Relaxed structures: I-42d CaGeN2(001) on Fd-3m Ge(100)

1 cell of CaGeN2(001) on 2 of Ge(100), with [010] along [001]; the film is strained by +4.1% and +4.1% in the plane and −5.3% along its normal. The learned potential PET-MAD placed the film on the substrate, for up to three pairs of terminations. DFT then relaxed up to 6 Å on each side of the interface, with the rest of the substrate held and the rest of the film rigid, and the same atoms of each slab alone.

The strained slab of I-42d CaGeN2(001) alone (11 Ca, 11 Ge and 22 N atoms), relaxed in r2SCAN+rVV10:
44
Lattice="4.0008 4.0008 0 -4.0008 4.0008 0 0 0 30.72" pbc="T T F"
N -1.684 2.416 6.548
Ca 1.47 4.441 6.939
Ge -2.332 3.931 7.097
N -0.026 0.115 7.835
N -0.865 4.825 7.807
Ge -0.531 6.468 8.627
Ca -0.532 2.319 8.68
N 1.774 2.877 9.339
N 1.043 6.139 9.621
Ca -2.522 4.429 10.32
Ge 1.442 4.45 10.33
N 3.133 4.763 11.142
N -0.188 4.071 11.192
Ge -0.513 2.41 12.01
Ca -0.514 6.411 12.009
N 1.15 2.075 12.85
N -2.175 2.745 12.851
Ge -2.514 4.41 13.684
Ca 1.487 4.41 13.684
N 3.822 4.073 14.52
N -0.848 4.747 14.521
Ca -0.514 2.41 15.357
Ge -0.513 6.41 15.358
N 1.826 2.745 16.198
N 1.15 6.076 16.198
Ca -2.514 4.41 17.032
Ge 1.487 4.41 17.032
N -0.179 4.073 17.868
N 3.153 4.747 17.869
Ge -0.513 2.41 18.705
Ca -0.514 6.411 18.704
N -2.181 2.738 19.509
N 1.13 2.059 19.587
Ge -2.553 4.362 20.382
Ca 1.475 4.413 20.382
N 3.758 3.959 21.098
N -0.979 4.687 21.374
Ca -0.405 2.403 22.034
Ge -0.564 6.378 22.078
N 1.807 2.879 22.903
N 1.085 6.037 22.89
Ge 1.991 4.583 23.609
Ca -2.542 4.382 23.78
N -0.514 1.254 24.182
